Relaxed structures: P-3m1 ZrTe2(0001) on P-3m1 HfSe2(0001)

12 cells of ZrTe2(0001) on 13 of HfSe2(0001), with [01-10] along [7-5-20]; the film is strained by −2.0% and −2.0% in the plane and +1.7% along its normal. The learned potential PET-MAD placed the film on the substrate, for up to three pairs of terminations. DFT then relaxed up to 6 Å on each side of the interface, with the rest of the substrate held and the rest of the film rigid, and the same atoms of each slab alone.

The interface (52 Hf, 104 Se, 48 Te and 24 Zr atoms), relaxed in r2SCAN+rVV10:
228
Lattice="-3.7548 13.0069 0 -9.3869 -9.7552 0 0 0 50.4" pbc="T T F"
Se -9.389 -5.421 7.367
Se -5.635 -5.421 7.367
Se -11.267 -2.169 7.367
Se -7.512 -2.169 7.367
Se -3.757 -2.169 7.367
Se -9.389 1.083 7.367
Se -5.635 1.083 7.367
Se -1.88 1.083 7.367
Se -11.267 4.334 7.367
Se -7.512 4.334 7.367
Se -3.757 4.334 7.367
Se -5.635 7.586 7.367
Se -3.757 10.838 7.367
Hf -7.514 -6.51 8.922
Hf -9.391 -3.258 8.922
Hf -5.636 -3.258 8.922
Hf -11.268 -0.006 8.922
Hf -7.514 -0.006 8.922
Hf -3.759 -0.006 8.922
Hf -9.391 3.245 8.922
Hf -5.636 3.245 8.922
Hf -1.882 3.245 8.922
Hf -7.514 6.497 8.922
Hf -3.759 6.497 8.922
Hf -5.636 9.749 8.922
Hf -3.759 13.001 8.922
Se -9.389 -7.585 10.473
Se -7.511 -4.334 10.473
Se -9.389 -1.082 10.473
Se -5.634 -1.082 10.473
Se -1.879 -1.082 10.473
Se -11.266 2.17 10.473
Se -7.511 2.17 10.473
Se -3.756 2.17 10.473
Se -9.389 5.422 10.473
Se -5.634 5.422 10.473
Se -1.879 5.422 10.473
Se -7.511 8.673 10.473
Se -3.756 8.673 10.473
Se -9.387 -5.42 13.579
Se -5.632 -5.42 13.579
Se -11.264 -2.168 13.579
Se -7.509 -2.168 13.579
Se -3.755 -2.168 13.579
Se -9.387 1.084 13.579
Se -5.632 1.084 13.579
Se -1.877 1.084 13.579
Se -11.264 4.336 13.579
Se -7.509 4.336 13.579
Se -3.755 4.336 13.579
Se -5.632 7.587 13.579
Se -3.755 10.839 13.579
Hf -7.509 -6.503 15.134
Hf -9.387 -3.252 15.134
Hf -5.632 -3.252 15.134
Hf -11.264 0 15.134
Hf -7.509 0 15.134
Hf -3.755 0 15.134
Hf 0 0 15.134
Hf -9.387 3.252 15.134
Hf -5.632 3.252 15.134
Hf -1.877 3.252 15.134
Hf -7.509 6.503 15.134
Hf -3.755 6.504 15.134
Hf -5.632 9.755 15.134
Se -9.387 -7.587 16.689
Se -7.509 -4.336 16.689
Se -9.387 -1.084 16.689
Se -5.632 -1.084 16.689
Se -1.877 -1.084 16.689
Se -11.264 2.168 16.689
Se -7.509 2.168 16.689
Se -3.755 2.168 16.689
Se -9.387 5.419 16.689
Se -5.632 5.42 16.689
Se -1.877 5.42 16.689
Se -7.509 8.671 16.689
Se -3.755 8.671 16.689
Se -9.387 -5.42 19.769
Se -5.632 -5.42 19.769
Se -11.264 -2.168 19.769
Se -7.509 -2.168 19.769
Se -3.755 -2.168 19.769
Se -9.387 1.084 19.769
Se -5.632 1.084 19.769
Se -1.877 1.084 19.769
Se -11.264 4.336 19.769
Se -7.509 4.336 19.769
Se -3.755 4.336 19.769
Se -5.632 7.587 19.769
Se -3.755 10.839 19.769
Hf -7.509 -6.503 21.324
Hf -9.387 -3.252 21.324
Hf -5.632 -3.252 21.324
Hf -11.264 0 21.324
Hf -7.509 0 21.324
Hf -3.755 0 21.324
Hf 0 0 21.324
Hf -9.387 3.252 21.324
Hf -5.632 3.252 21.324
Hf -1.877 3.252 21.324
Hf -7.509 6.503 21.324
Hf -3.755 6.504 21.324
Hf -5.632 9.755 21.324
Se -9.387 -7.587 22.879
Se -7.509 -4.336 22.879
Se -9.387 -1.084 22.879
Se -5.632 -1.084 22.879
Se -1.877 -1.084 22.879
Se -11.264 2.168 22.879
Se -7.509 2.168 22.879
Se -3.755 2.168 22.879
Se -9.387 5.419 22.879
Se -5.632 5.42 22.879
Se -1.877 5.42 22.879
Se -7.509 8.671 22.879
Se -3.755 8.671 22.879
Se -5.651 -5.414 25.942
Se -3.751 -2.152 25.946
Se -5.628 7.581 25.943
Se -9.404 -5.408 25.973
Se -11.266 -2.162 25.974
Se -7.527 -2.149 25.965
Se -9.392 1.086 25.981
Se -5.638 1.087 25.974
Se -1.873 1.094 25.976
Se -11.272 4.337 25.972
Se -7.521 4.319 25.961
Se -3.759 4.327 25.973
Se -3.74 10.848 25.966
Hf -9.386 -9.75 27.534
Hf -7.521 -6.491 27.515
Hf -9.396 -3.242 27.533
Hf -5.635 -3.241 27.491
Hf -11.267 0.001 27.54
Hf -7.513 0.006 27.54
Hf -3.75 0.003 27.52
Hf -5.641 3.248 27.53
Hf -9.396 3.255 27.535
Hf -1.884 3.256 27.539
Hf -7.521 6.504 27.486
Hf -3.764 6.499 27.517
Hf -5.629 9.755 27.493
Se -7.512 8.673 29.029
Se -9.385 -7.576 29.096
Se -7.502 -4.314 29.067
Se -9.387 -1.079 29.105
Se -5.62 -1.085 29.073
Se -1.871 -1.098 29.072
Se -11.269 2.169 29.103
Se -7.52 2.175 29.101
Se -3.76 2.164 29.097
Se -9.397 5.441 29.065
Se -5.658 5.423 29.064
Se -1.89 5.426 29.096
Se -3.769 8.66 29.072
Te -1.964 3.274 32.536
Te -12.283 3.813 32.55
Te -7.592 -5.414 32.566
Te -10.42 -2.681 32.551
Te -6.677 -1.621 32.569
Te -2.922 -0.52 32.562
Te -9.472 1.105 32.553
Te -5.72 2.183 32.55
Te -8.515 4.893 32.573
Te -4.773 5.998 32.568
Te -7.601 8.693 32.597
Te -3.849 9.799 32.571
Zr -1.338 1.107 34.35
Zr -9.791 -4.861 34.353
Zr -6.042 -3.778 34.385
Zr -8.857 -1.064 34.371
Zr -5.1 0.017 34.367
Zr -11.662 1.656 34.37
Zr -7.903 2.722 34.371
Zr -4.153 3.815 34.353
Zr -10.716 5.435 34.369
Zr -6.963 6.524 34.385
Zr -3.213 7.62 34.371
Zr -6.037 10.326 34.383
Te -9.167 -7.025 36.163
Te -8.238 -3.235 36.177
Te -4.477 -2.142 36.184
Te -11.041 -0.515 36.179
Te -7.288 0.559 36.178
Te -3.529 1.648 36.162
Te -10.094 3.271 36.178
Te -6.332 4.348 36.176
Te -2.59 5.44 36.164
Te -9.163 7.057 36.186
Te -5.402 8.158 36.186
Te -4.466 11.959 36.174
Te -7.583 -5.399 39.382
Te -10.399 -2.69 39.382
Te -6.644 -1.606 39.382
Te -2.889 -0.522 39.382
Te -9.46 1.104 39.382
Te -5.705 2.188 39.382
Te -1.951 3.272 39.382
Te -12.276 3.814 39.382
Te -8.521 4.898 39.382
Te -4.767 5.982 39.382
Te -7.583 8.692 39.382
Te -3.828 9.775 39.382
Zr -9.774 -4.867 41.185
Zr -6.019 -3.783 41.185
Zr -8.835 -1.073 41.185
Zr -5.08 0.01 41.185
Zr -1.325 1.094 41.185
Zr -11.651 1.636 41.185
Zr -7.896 2.72 41.185
Zr -4.141 3.804 41.185
Zr -10.712 5.43 41.185
Zr -6.957 6.514 41.185
Zr -3.203 7.598 41.185
Zr -6.019 10.308 41.185
Te -9.144 -7.025 42.993
Te -8.205 -3.231 42.993
Te -4.451 -2.147 42.993
Te -11.021 -0.521 42.993
Te -7.267 0.562 42.993
Te -3.512 1.646 42.993
Te -10.083 3.272 42.993
Te -6.328 4.356 42.993
Te -2.573 5.44 42.993
Te -9.144 7.066 42.993
Te -5.389 8.15 42.993
Te -4.451 11.944 42.993

The strained slab of P-3m1 ZrTe2(0001) alone (48 Te and 24 Zr atoms), relaxed in r2SCAN+rVV10:
72
Lattice="-3.7548 13.0069 0 -9.3869 -9.7552 0 0 0 24" pbc="T T F"
Te -7.601 -5.395 6.754
Te -10.419 -2.684 6.755
Te -6.664 -1.601 6.755
Te -2.909 -0.518 6.756
Te -9.479 1.108 6.755
Te -5.726 2.193 6.756
Te -1.97 3.277 6.755
Te -12.295 3.819 6.756
Te -8.541 4.904 6.756
Te -4.788 5.988 6.754
Te -7.601 8.697 6.756
Te -3.847 9.78 6.755
Zr -9.794 -4.86 8.563
Zr -6.036 -3.775 8.564
Zr -8.852 -1.067 8.567
Zr -5.096 0.019 8.565
Zr -1.344 1.103 8.565
Zr -11.67 1.644 8.565
Zr -7.918 2.726 8.563
Zr -4.163 3.813 8.563
Zr -10.731 5.439 8.566
Zr -6.977 6.521 8.566
Zr -3.22 7.605 8.566
Zr -6.035 10.313 8.565
Te -9.164 -7.015 10.369
Te -8.224 -3.226 10.368
Te -4.467 -2.14 10.368
Te -11.041 -0.515 10.369
Te -7.286 0.57 10.368
Te -3.53 1.655 10.369
Te -10.102 3.279 10.368
Te -6.347 4.363 10.369
Te -2.592 5.445 10.368
Te -9.164 7.073 10.369
Te -5.408 8.156 10.368
Te -4.47 11.951 10.368
Te -7.594 -5.394 13.635
Te -10.41 -2.684 13.635
Te -6.655 -1.6 13.635
Te -2.901 -0.517 13.635
Te -9.471 1.109 13.635
Te -5.717 2.193 13.635
Te -1.962 3.277 13.635
Te -12.287 3.819 13.635
Te -8.533 4.903 13.635
Te -4.778 5.987 13.635
Te -7.594 8.697 13.635
Te -3.839 9.781 13.635
Zr -9.785 -4.862 15.438
Zr -6.03 -3.778 15.438
Zr -8.846 -1.068 15.438
Zr -5.091 0.016 15.438
Zr -1.336 1.1 15.438
Zr -11.662 1.642 15.438
Zr -7.907 2.725 15.438
Zr -4.152 3.809 15.438
Zr -10.723 5.435 15.438
Zr -6.969 6.519 15.438
Zr -3.214 7.603 15.438
Zr -6.03 10.313 15.438
Te -9.155 -7.02 17.246
Te -8.217 -3.226 17.246
Te -4.462 -2.142 17.246
Te -11.033 -0.516 17.246
Te -7.278 0.568 17.246
Te -3.523 1.652 17.246
Te -10.094 3.278 17.246
Te -6.339 4.361 17.246
Te -2.584 5.445 17.246
Te -9.155 7.071 17.246
Te -5.401 8.155 17.246
Te -4.462 11.949 17.246
